Relaxed surfaces of Cd2Sb2AsI (C2/c)

Miller indices refer to the conventional cell with roughly a = 8.5 Å, b = 10.3 Å, c = 8.7 Å, beta = 102.0°. A slab's termination, or an adsorbate's site, needn't be the most stable one. Unless it was free, the lattice is the bulk crystal's, which may come from another functional.

A (110) slab (4 As, 8 Cd, 4 I and 8 Sb atoms), relaxed in r2SCAN+rVV10:
24
Lattice="6.6268 0 0 -1.1647 8.5661 0 0 0 25.9942" pbc="T T F"
I 1.951 6.753 7.284
Cd -0.823 6.592 7.757
As 1.288 2.515 8.183
Sb 6.124 0.598 8.45
Cd 3.589 1.72 9.156
Sb 4.787 4.495 9.252
Cd 1.574 6.614 10.321
Sb 0.663 3.855 10.371
Sb -0.751 8.118 10.923
As 4.052 6.211 11.124
I 3.618 1.657 12.132
Cd -0.03 2.045 12.38
Cd 4.403 5.472 13.614
I 0.756 5.86 13.862
As 0.322 1.306 14.87
Sb 3.96 7.966 15.071
Sb 3.71 3.662 15.623
Cd 2.8 0.903 15.673
Sb 6.214 3.022 16.742
Cd 0.785 5.797 16.838
Sb 4.876 6.919 17.544
As 3.086 5.002 17.812
Cd 5.197 0.925 18.237
I 2.422 0.765 18.71

A (201) slab (6 As, 12 Cd, 6 I and 12 Sb atoms), relaxed in r2SCAN+rVV10 with the first 12 atoms held:
36
Lattice="10.1121 0 0 5.0561 10.4174 0 0 0 23.3993" pbc="T T F"
Cd 11.621 6.832 10.667
As 2.173 1.979 10.83
I 6.472 1.979 10.83
Sb 9.594 4.9 10.795
Sb 14.65 9.475 10.866
Cd 6.565 7.542 10.994
Cd 3.547 0.372 12.405
Sb 10.63 8.857 12.533
Sb 10.63 3.015 12.605
I 3.64 5.936 12.569
As 7.939 5.936 12.569
Cd 8.603 1.083 12.732
Sb 5.177 2.231 7.091
As 6.909 4.202 7.063
Sb 4.311 7.304 7.154
I 11.39 4.623 7.486
Cd 6.342 9.078 7.784
Cd 6.476 0.136 8.359
Cd 8.756 3.243 8.628
I 8.887 8.573 8.947
Sb 5.539 5.475 8.953
Sb 10.552 1.023 9.074
Cd 3.448 3.518 9.052
As 12.979 8.457 9.086
Cd 6.664 4.397 14.347
Sb 9.672 6.892 14.325
As 12.301 9.876 14.314
Sb 4.573 2.439 14.447
I 6.281 9.76 14.453
Cd 11.468 4.672 14.772
Cd 13.748 7.779 15.04
Cd 8.826 9.254 15.616
I 8.834 3.292 15.913
Sb 5.801 0.611 16.245
As 3.203 3.713 16.336
Sb 4.935 5.684 16.308

A (22-1) slab (8 As, 16 Cd, 8 I and 16 Sb atoms), relaxed in r2SCAN+rVV10 with the first 24 atoms held:
48
Lattice="6.6268 0 0 3.209 17.3292 0 0 0 25.3115" pbc="T T F"
Sb 4.819 4.064 10.379
As 1.366 1.681 10.488
Cd 1.614 6.469 10.767
Sb 5.898 8.007 10.801
I 2.394 10.452 10.965
Cd 3.315 14.409 11.046
Cd 5.356 10.87 11.076
I 6.278 14.827 11.157
Sb 9.4 17.272 11.321
Cd 3.848 1.482 11.355
As 4.096 6.27 11.634
Sb 7.27 3.886 11.743
Sb 2.566 13.443 13.569
As 5.74 11.06 13.677
Sb 0.436 0.057 13.991
Cd 5.988 15.848 13.957
I 3.558 2.502 14.155
Cd 4.48 6.459 14.236
Cd 6.521 2.92 14.265
I 7.442 6.877 14.346
Sb 3.938 9.322 14.51
Cd 8.222 10.861 14.544
As 8.469 15.649 14.824
Sb 5.017 13.265 14.932
Sb 4.57 15.569 6.892
As 6.782 9.782 7.045
Sb 3.68 12.152 7.061
I 4.489 0.967 7.812
I 1.994 5.363 7.887
Cd 0.692 0.616 8.145
Sb 5.024 8.125 8.078
Cd 2.544 9.594 8.15
Cd 6.987 14.832 8.051
Cd 5.83 5.479 8.222
Sb 6.056 11.856 8.509
As 2.905 14.231 8.458
Sb 3.78 5.473 16.803
As 6.931 3.098 16.853
Cd 4.005 11.85 17.089
Cd 7.292 7.735 17.161
Sb 4.812 9.204 17.234
Cd 9.144 16.714 17.167
Cd 2.849 2.497 17.26
I 7.842 11.967 17.425
I 5.347 16.362 17.5
Sb 6.156 5.177 18.25
As 3.054 7.547 18.266
Sb 5.266 1.76 18.42

A (111) slab (6 As, 12 Cd, 6 I and 12 Sb atoms), relaxed in r2SCAN+rVV10 with the first 12 atoms held:
36
Lattice="6.6268 0 0 -0.0763 11.5793 0 0 0 28.0446" pbc="T T F"
Cd 5.568 6.799 11.963
I 1.904 6.943 12.371
Sb 4.819 4.17 12.586
Sb 0.643 2.943 13.206
I 3.558 0.17 13.421
Cd 6.521 0.314 13.829
Sb 5.027 8.184 14.483
Cd 1.614 5.204 14.791
As 4.096 4.375 15.115
As 0.202 9.851 15.45
Cd 2.683 9.022 15.774
Sb 5.898 6.042 16.081
I 3.197 0.036 7.621
Cd 0.409 10.901 7.708
Sb 5.916 8.363 7.775
Sb 1.887 7.359 8.012
I 4.846 4.743 8.878
Cd 1.091 5.204 9.55
Sb 6.218 1.156 9.707
Cd 2.648 9.477 9.905
As 5.198 8.815 10.303
As 1.407 2.805 10.682
Cd 3.847 1.935 10.973
Sb 0.372 10.518 11.275
Cd 4.394 2.323 16.76
I 0.837 2.49 17.128
Sb 3.592 11.27 17.42
Sb 6.034 10.006 17.978
I 2.408 7.232 18.213
Cd 5.398 7.28 18.654
Cd 1.394 4.484 19.417
Sb 4.147 3.665 19.465
Cd 0.638 0.61 19.597
As 3.005 11.249 19.984
As 5.796 5.387 20.44
Sb 4.813 1.407 20.941

A (111) slab (6 As, 12 Cd, 6 I and 12 Sb atoms), relaxed in r2SCAN+rVV10 with the first 12 atoms held:
36
Lattice="6.6268 0 0 -0.0763 11.5793 0 0 0 28.0446" pbc="T T F"
Cd 5.568 6.799 11.963
I 1.904 6.943 12.371
Sb 4.819 4.17 12.586
Sb 0.643 2.943 13.206
I 3.558 0.17 13.421
Cd 6.521 0.314 13.829
Sb 5.027 8.184 14.483
Cd 1.614 5.204 14.791
As 4.096 4.375 15.115
As 0.202 9.851 15.45
Cd 2.683 9.022 15.774
Sb 5.898 6.042 16.081
I 3.176 0.049 7.631
Sb 5.91 8.362 7.73
Cd 0.382 10.895 7.701
Sb 1.875 7.373 8.177
I 4.799 4.679 8.853
Cd 0.988 5.147 9.539
Sb 6.208 1.139 9.711
Cd 2.703 9.555 9.93
As 5.226 8.796 10.274
As 1.396 2.785 10.683
Cd 3.849 1.949 10.957
Sb 0.379 10.508 11.274
Cd 4.409 2.333 16.767
I 0.849 2.49 17.131
Sb 3.594 11.276 17.416
Sb 6.027 10 17.977
I 2.411 7.24 18.22
Cd 5.417 7.265 18.666
Cd 1.415 4.487 19.426
Sb 4.167 3.661 19.452
Cd 0.629 0.604 19.598
As 3.002 11.246 19.979
As 5.813 5.378 20.454
Sb 4.804 1.407 20.948
